Relaxed point defects in ZrCaAg2O4 (P2/c)

Each is one defect in a periodic cell, named by the atoms that it adds and removes. Nearby atoms may have rearranged, and its site needn't be the most stable one. Unless it was free, the lattice is the bulk crystal's, which may come from another functional.

Zr in place of one O atom (Ag16Ca8O31Zr9, charge -2), loosely relaxed in r2SCAN:
64
Lattice="4.8159 -6.8446 5.5319 4.8159 6.8446 5.5319 -3.4764 0 11.0556" pbc="T T T"
O 0.453 -0.572 0.761
Ag 1.963 -1.386 3.765
Ag 2.519 1.298 4.122
Ag 1.29 -0.06 6.134
Ag 1.232 2.686 6.237
O 5.482 -1.089 6.307
O -0.828 -0.798 6.291
O 4.987 -4.458 6.53
Ca 3.481 -2.555 6.556
Zr 4.406 0.734 6.927
Ca 4.559 4.091 6.929
O 2.429 -4.523 7.12
O 3.205 2.281 7.402
O 2.869 -0.654 7.64
Zr 5.325 -4.342 8.482
O 4.096 -5.995 8.699
O 4.139 -2.833 8.83
O 4.776 0.511 9.019
O -1.706 0.712 9.07
O 4.752 4.489 9.137
Ca 2.435 -4.393 9.528
Ag 6.734 0.409 9.502
Ca 3.552 2.512 9.643
Zr 3.406 -0.971 9.666
Ag 7.066 -2.526 9.807
Ag 0.204 0.806 9.809
Zr 3.579 5.931 9.849
Ag 0.191 -2.158 9.948
O 8.665 0.734 10.075
O 2.304 4.391 10.24
O 2.183 0.654 10.317
O 2.1 -2.371 10.409
O 4.011 -0.803 11.632
O 3.832 -4.594 11.703
O 3.911 2.278 11.846
Zr 8.47 0.763 12.102
Ag 5.583 1.002 12.327
Zr 2.6 0.776 12.416
Zr 2.702 -6.032 12.526
Ca 2.849 -2.646 12.513
Ag 6.463 -1.518 12.497
Ca 2.775 4.162 12.491
Ag -0.86 0.18 12.574
Ag -0.438 2.905 12.95
O 1.485 -4.477 13.024
O 1.393 -0.824 13.114
O 1.637 2.349 13.147
O 3.237 0.494 14.423
O 3.226 4.564 14.664
O 3.167 -2.507 14.815
Zr 1.784 -0.992 15.178
Zr 1.789 5.904 15.236
Ca 1.823 -4.286 15.291
Ag 5.136 -2.585 15.314
Ag 5.031 0.285 15.259
Ca 2.345 2.482 15.337
O 0.402 -2.454 15.407
O 0.934 4.217 15.769
O 0.978 0.76 15.919
O 6.854 0.467 16.086
O 2.369 2.224 17.713
Ag 4.038 -1.147 18.119
Ag 4.328 2.25 18.152
O 6.11 -0.782 18.735

Zr in place of one O atom (Ag16Ca8O31Zr9, charge -4, atomic moments summing to 1.3 μB), relaxed in r2SCAN:
64
Lattice="4.8159 -6.8446 5.5319 4.8159 6.8446 5.5319 -3.4764 0 11.0556" pbc="T T T"
O -0.165 0.822 3.484
Ag 1.992 -2.377 4.405
Ag 1.686 1.691 4.589
O 3.991 -2.396 4.776
O 4.181 4.429 4.821
O 3.937 0.723 4.857
O -0.904 -0.796 6.226
Zr 4.408 -6.012 6.912
Zr 4.373 0.897 6.851
Ag 1.042 -0.981 6.965
Ca 4.607 4.268 6.998
Ca 4.588 -2.588 7.065
O 3.144 -4.412 7.165
Ag 1.074 1.9 7.346
O 3.116 -0.779 7.354
O 3.302 2.462 7.425
O 4.569 0.625 9.02
O -1.786 0.782 9.052
Ag 7.04 -2.644 9.293
O 4.865 4.481 9.334
Ca 2.981 -4.452 9.401
O 4.043 -2.443 9.359
Zr 3.042 -0.616 9.427
Ag 0.266 0.24 9.442
Ag 0.42 -2.531 9.474
Ca 3.503 2.645 9.684
Zr 3.451 5.969 9.659
O 2.162 4.471 10.092
Ag 6.595 -0.097 10.169
O 8.754 0.706 10.4
O 2.175 0.916 10.498
Zr 4.823 -2.595 11.224
O 3.399 -1.127 11.492
O 3.495 -4.003 11.604
O -2.513 -0.673 11.737
O 3.886 2.467 11.94
Ca 1.861 -2.572 12.427
Ag -0.618 -0.545 12.4
Ag 5.897 2.605 12.424
Ca 2.493 4.28 12.37
Zr 2.811 -5.952 12.496
Zr 2.784 0.849 12.517
Ag -0.603 2.381 12.666
Ag 5.817 -0.213 12.874
O 1.322 -4.628 13.046
O 1.429 2.317 12.969
O 8.074 -0.81 13.119
O 1.232 -0.563 13.212
Ag 5.163 -2.577 14.245
O 2.896 -2.407 14.533
O 3.058 0.677 14.586
O 3.022 4.488 14.576
Ag 5.036 1.524 15.088
Ca 1.832 2.593 15.218
Zr 1.774 5.96 15.189
Ca 1.753 -4.286 15.28
Zr 1.791 -0.863 15.265
O 6.989 0.61 16.043
O 2.288 -0.722 17.292
O 2.28 -4.493 17.514
O 2.299 2.327 17.464
Ag 4.25 2.213 17.878
Ag 4.145 -0.734 18.284
O 6.218 -0.643 18.634

Zr in place of one O atom (Ag16Ca8O31Zr9, charge +3, atomic moments summing to 0.7 μB), loosely relaxed in r2SCAN:
64
Lattice="4.8159 -6.8446 5.5319 4.8159 6.8446 5.5319 -3.4764 0 11.0556" pbc="T T T"
O -0.218 0.723 3.422
Ag 1.964 -2.217 4.094
Ag 1.912 0.862 4.157
O 3.949 -2.344 4.583
O 3.981 4.59 4.748
O 3.949 0.667 4.906
O -0.884 -0.685 6.205
Ag 1.284 2.596 6.667
Zr 4.465 -5.797 6.861
Ca 4.199 -2.501 6.868
Ag 1.097 -0.561 6.88
Zr 4.381 0.852 6.931
Ca 4.778 4.177 6.97
O 3.258 2.464 7.456
O 3.081 -4.42 7.665
O 3.012 -0.664 7.652
O 4.864 0.626 9.047
O -1.669 0.785 8.973
O 4.672 -2.529 9.196
O 4.747 4.618 9.196
Ag 6.813 -3.171 9.495
Ag 6.898 0.803 9.455
Zr 3.655 -4.244 9.687
Zr 3.522 -0.852 9.718
Ag 0.278 0.832 9.665
Ca 3.594 2.583 9.743
Ag 0.254 -2.231 9.808
Zr 3.384 5.965 9.808
O 2.257 -2.675 10.092
O 2.225 0.748 10.332
O 8.81 0.851 10.338
O 2.228 4.413 10.329
Ag 7.228 -1.172 11.468
O 3.789 -0.813 11.739
O 3.971 -4.423 11.767
O -2.612 -0.589 11.825
Ag 6.118 1.282 12.112
O 4.093 2.244 12.16
Zr 2.66 -5.936 12.486
Ca 2.542 -2.566 12.45
Ag -0.648 -0.62 12.534
Zr 2.612 0.861 12.452
Ag -0.64 2.522 12.481
Ca 2.816 4.213 12.566
O 1.37 -4.469 12.93
O 1.379 2.436 12.877
O 1.311 -0.711 13.185
Ag 5.468 -1.129 13.319
O 3.089 0.768 14.549
O 3.136 -2.364 14.731
Ca 5.085 1.62 14.888
O 3.083 4.471 14.856
Ca 1.81 -4.176 15.184
Ca 1.565 2.58 15.182
Zr 1.815 6.03 15.217
Zr 1.834 -0.839 15.26
Ag 5.019 -2.566 15.523
O 7.038 0.939 15.849
O 2.234 -0.782 17.347
O 2.299 2.276 17.419
O 2.155 -4.311 17.477
Ag 4.204 -0.865 18.041
Ag 4.221 2.345 17.997
O 6.209 -0.705 18.679

Zr in place of one O atom (Ag16Ca8O31Zr9, charge +5, atomic moments summing to 0.5 μB), loosely relaxed in r2SCAN:
64
Lattice="4.8159 -6.8446 5.5319 4.8159 6.8446 5.5319 -3.4764 0 11.0556" pbc="T T T"
O 0 0.837 3.466
Ag 2.057 0.803 4.029
Ag 2.061 -2.356 4.096
O 4.009 0.689 4.784
O -0.813 -0.661 6.127
Ag 1.251 -0.619 6.611
Ag 1.25 2.404 6.749
Ca 4.435 -2.504 6.832
Zr 4.515 0.863 6.832
Ca 4.521 4.203 6.839
Zr 4.325 -6.159 6.87
O 3.219 2.361 7.342
O 3.297 -4.435 7.48
O 3.127 -0.755 7.53
O -1.648 0.842 8.875
Ag 0.481 -1.624 9.045
O 4.912 0.577 8.96
O 4.885 4.503 9.14
O 4.816 -2.606 9.182
Zr 3.701 -4.277 9.608
Ag 6.88 -2.475 9.586
Zr 3.542 -0.869 9.595
Ca 3.625 2.546 9.627
Ag 0.286 1.046 9.69
Zr 3.573 5.904 9.652
Ag 6.854 0.611 9.761
O 2.258 -2.73 10.022
O 2.287 4.454 10.134
O 2.264 0.646 10.271
O 8.872 0.812 10.38
O 4.04 -0.782 11.614
O 4.06 -4.468 11.652
O -2.501 -0.648 11.752
O 4.07 2.337 11.918
Ag 6.014 -0.856 12.229
Zr 2.705 -5.995 12.39
Ca 2.867 -2.563 12.435
Ag -0.525 -0.625 12.441
Zr 2.712 0.873 12.399
Ag -0.763 2.37 12.371
Ag 6.079 2.365 12.374
Ca 2.751 4.217 12.42
O 1.35 -4.423 12.658
O 1.406 2.352 12.799
O 1.46 -0.775 13.06
O 7.942 -0.765 13.054
O 3.181 0.748 14.473
O 3.148 -2.445 14.707
Ag 5.216 0.099 14.793
O 3.26 4.435 14.783
Ca 1.762 -4.23 15.012
Zr 1.878 -0.865 15.141
Ca 1.703 2.573 15.091
Zr 1.963 5.966 15.168
Ag 5.097 -2.623 15.3
O 0.564 -2.395 15.64
O 0.586 4.565 15.605
O 7.035 0.994 15.729
Ca 5.193 2.727 16.077
O 2.325 -0.752 17.228
O 2.348 2.35 17.364
Ag 4.284 -0.796 17.949
O 6.28 -0.697 18.617
Ag 3.999 2.359 18.726

Zr in place of one O atom (Ag16Ca8O31Zr9, charge -1, atomic moments summing to 0.6 μB), loosely relaxed in r2SCAN:
64
Lattice="4.8159 -6.8446 5.5319 4.8159 6.8446 5.5319 -3.4764 0 11.0556" pbc="T T T"
O 0.562 -0.543 0.761
Ag 1.937 -1.478 3.879
Ag 2.446 1.229 4.234
Ag 1.258 -0.161 6.242
O -0.869 -0.809 6.292
Ag 1.189 2.602 6.514
O 5.095 -4.485 6.583
Ca 3.575 -2.551 6.567
Zr 4.462 0.733 6.924
Ca 4.583 4.11 6.916
O 2.506 -4.519 7.074
O 3.201 2.286 7.341
O 2.929 -0.656 7.633
Zr 5.301 -4.375 8.548
O 4.072 -6.025 8.695
O 4.166 -2.835 8.868
O 4.795 0.539 9.022
O -1.686 0.723 9.043
O 4.73 4.482 9.12
Ca 2.393 -4.38 9.471
Ag 6.76 0.432 9.501
Ca 3.529 2.521 9.615
Zr 3.424 -0.961 9.661
Ag 0.244 0.778 9.691
Zr 3.575 5.932 9.849
Ag 0.172 -2.167 9.919
Ag 6.987 -2.517 9.979
O 8.7 0.73 10.079
O 2.279 4.401 10.196
O 2.188 0.649 10.289
O 2.089 -2.354 10.373
O 4.004 -0.798 11.642
O 3.875 -4.579 11.687
O 3.881 2.302 11.832
Zr 8.514 0.748 12.098
Ag 5.605 1.086 12.25
Zr 2.612 0.783 12.387
Zr 2.695 -6.018 12.501
Ca 2.824 -2.643 12.48
Ag 6.405 -1.463 12.533
Ca 2.703 4.167 12.456
Ag -0.811 -0.021 12.623
O 1.492 -4.465 13.007
O 1.314 -0.774 13.095
O 1.559 2.327 13.073
Ag -0.448 2.965 13.208
O 3.215 0.505 14.396
O 3.205 4.529 14.629
O 3.157 -2.489 14.769
Ag 5.137 -2.566 15.196
Zr 1.782 -0.982 15.16
Ag 5.014 0.303 15.242
Zr 1.821 5.909 15.217
Ca 1.843 -4.283 15.282
Ca 2.288 2.487 15.3
O 0.426 -2.46 15.409
O 0.9 4.26 15.764
O 0.954 0.753 15.916
O 6.844 0.494 16.067
O 2.042 -1.071 17.344
O 2.377 2.241 17.678
Ag 4.061 -1.111 18.11
Ag 4.335 2.266 18.125
O 6.118 -0.765 18.728

Zr in place of one O atom (Ag16Ca8O31Zr9, charge -3, atomic moments summing to 0.6 μB), relaxed in r2SCAN:
64
Lattice="4.8159 -6.8446 5.5319 4.8159 6.8446 5.5319 -3.4764 0 11.0556" pbc="T T T"
Ag 2.014 -2.377 4.408
Ag 1.648 1.581 4.589
O 4 -2.408 4.787
O 3.966 0.747 4.851
O -0.877 -0.707 6.209
Zr 4.417 -5.997 6.917
Ag 1.063 -0.771 6.881
Zr 4.409 0.896 6.852
Ca 4.723 4.265 7.008
O 3.1 -4.409 7.121
Ca 4.589 -2.584 7.077
Ag 1.173 2.092 7.27
O 3.078 -0.751 7.354
O 3.391 2.483 7.449
O 4.52 -5.912 9.033
O 4.574 0.588 9.032
O -1.755 0.766 9.027
Ca 2.72 -4.408 9.336
O 3.983 -2.483 9.329
Zr 3.023 -0.647 9.423
O 4.892 4.496 9.36
Ag 7.037 -2.709 9.485
Ag 0.383 -2.088 9.488
Ag 0.228 0.871 9.622
Zr 3.496 5.981 9.639
Ca 3.533 2.649 9.681
Ag 6.608 -0.058 10.044
O 2.204 4.495 10.107
O 8.763 0.727 10.399
O 2.157 0.926 10.453
Zr 4.735 -2.674 11.191
O 3.355 -4.025 11.532
O 3.368 -1.13 11.478
O -2.502 -0.63 11.7
O 3.924 2.414 11.949
Ag 5.942 2.427 12.163
Ca 1.796 -2.555 12.437
Ag -0.617 -0.478 12.372
Ca 2.572 4.297 12.377
Zr 2.789 -5.931 12.501
Zr 2.75 0.837 12.497
Ag 5.918 -0.416 12.724
Ag -0.585 2.452 12.671
O 1.457 2.336 12.952
O 1.313 -4.623 13.093
O 8.161 -0.84 13.112
O 1.22 -0.523 13.219
Ag 5.136 -2.593 14.339
O 2.884 -2.384 14.514
O 3.106 0.681 14.555
O 3.055 4.509 14.589
Ca 1.906 2.597 15.214
Zr 1.722 5.96 15.166
Ca 1.79 -4.273 15.3
Zr 1.751 -0.871 15.277
Ag 4.991 0.468 15.32
O 0.76 4.394 15.897
O 6.909 0.596 16.014
O 2.283 -0.724 17.265
O 2.349 2.297 17.444
O 2.285 -4.478 17.547
Ag 4.239 2.103 18.003
Ag 4.088 -0.899 18.487
O 6.264 -0.627 18.603

Zr in place of one Ag atom (Ag15Ca8O32Zr9, charge +3), relaxed in r2SCAN:
64
Lattice="4.8159 -6.8446 5.5319 4.8159 6.8446 5.5319 -3.4764 0 11.0556" pbc="T T T"
O 0.032 0.752 3.458
Ag 1.971 -2.427 4.223
Ag 1.915 0.784 4.238
O 3.968 -2.388 4.687
O 4.038 4.604 4.732
O 3.861 0.805 4.849
O -0.893 -0.734 6.232
Zr 4.312 -5.96 6.922
Ag 1.1 -0.778 6.916
Zr 4.381 0.906 6.95
Ag 1.105 2.457 6.905
Ca 4.559 -2.538 6.959
Ca 4.395 4.263 6.965
O 3.181 -4.373 7.33
O 3.096 2.42 7.4
O 3.098 -0.729 7.587
O -1.649 0.8 8.972
O 4.84 0.756 9.009
O 4.812 4.493 9.232
O 4.853 -2.331 9.255
Ag 0.233 -2.427 9.602
Ag 0.297 0.791 9.583
Ca 3.525 -4.222 9.664
Zr 3.515 -0.856 9.653
Ag 6.839 0.791 9.706
Ca 3.506 2.622 9.688
Zr 3.502 5.99 9.699
Ag 6.832 -2.269 9.827
O 2.209 -2.353 10.122
O 2.172 4.509 10.095
O 2.18 0.758 10.361
O 8.857 0.783 10.404
O 3.899 -0.686 11.788
O -2.186 -0.424 11.787
O 3.929 -4.425 11.95
O 3.85 2.464 12.022
Zr 2.648 -5.939 12.405
Ca 2.621 -2.581 12.389
Ag -0.638 -2.005 12.436
Ag 5.917 -0.711 12.441
Zr 2.711 0.883 12.431
Zr -0.633 1.091 12.441
Ag 5.924 2.502 12.436
Ca 2.466 4.307 12.389
O 0.958 2.245 12.732
O 1.341 -4.443 12.947
O 7.936 -0.681 13.095
O 0.92 -0.429 13.085
O 2.985 0.78 14.482
O 2.986 -2.243 14.624
O 3.053 4.453 14.662
Ag 5.01 -2.258 15.054
Ca 1.84 -4.201 15.199
Zr 1.658 -0.809 15.192
Ag 5.005 0.789 15.172
Ca 1.713 2.643 15.216
Zr 1.887 6.036 15.211
O 7.002 0.764 15.876
O 2.221 -0.656 17.211
O 2.211 2.401 17.469
O 2.594 -4.598 17.671
Ag 4.182 -0.682 17.968
Ag 4.183 2.203 17.977
O 6.141 -0.653 18.724

Zr in place of one Ag atom (Ag15Ca8O32Zr9, charge +2, atomic moments summing to 0.7 μB), loosely relaxed in r2SCAN:
64
Lattice="4.8159 -6.8446 5.5319 4.8159 6.8446 5.5319 -3.4764 0 11.0556" pbc="T T T"
O -0.036 0.755 3.477
Ag 1.976 -2.404 4.214
Ag 1.895 0.777 4.269
O 3.973 -2.39 4.684
O 4.033 4.599 4.726
O 3.892 0.786 4.881
O -0.904 -0.738 6.228
Zr 4.33 -5.953 6.932
Ag 1.099 -0.766 6.913
Zr 4.388 0.892 6.942
Ag 1.106 2.44 6.909
Ca 4.568 -2.539 6.961
Ca 4.386 4.266 6.957
O 3.173 -4.365 7.33
O 3.105 2.414 7.405
O 3.104 -0.734 7.587
O -1.68 0.779 8.938
O 4.862 0.749 9.004
O 4.815 4.496 9.223
O 4.849 -2.34 9.259
Ag 0.32 0.792 9.539
Ag 0.224 -2.403 9.621
Ca 3.51 -4.225 9.666
Zr 3.512 -0.848 9.653
Ag 6.844 0.773 9.707
Ca 3.523 2.618 9.691
Zr 3.502 5.998 9.694
Ag 6.826 -2.29 9.833
O 2.205 -2.348 10.13
O 2.177 4.498 10.092
O 2.246 0.762 10.344
O 8.844 0.786 10.404
O 3.906 -0.693 11.795
O -2.221 -0.421 11.786
O 3.923 -4.428 11.948
O 3.866 2.474 12.024
Zr 2.64 -5.947 12.411
Ca 2.629 -2.576 12.397
Ag 5.916 -0.727 12.44
Zr 2.698 0.894 12.423
Zr -0.635 1.147 12.429
Ag 5.928 2.505 12.437
Ca 2.461 4.3 12.39
Ag -0.645 -1.948 12.461
O 1.012 2.273 12.751
O 1.335 -4.436 12.948
O 7.928 -0.688 13.085
O 0.965 -0.43 13.078
O 2.997 0.782 14.483
O 2.99 -2.247 14.631
O 3.047 4.453 14.667
Ag 5.013 -2.289 15.056
Ca 1.859 -4.209 15.209
Zr 1.654 -0.802 15.18
Ag 4.998 0.766 15.174
Ca 1.695 2.635 15.202
Zr 1.889 6.043 15.223
O 6.98 0.757 15.881
O 2.236 -0.668 17.211
O 2.213 2.406 17.464
O 2.538 -4.565 17.657
Ag 4.184 -0.686 17.962
Ag 4.182 2.195 17.974
O 6.13 -0.665 18.721
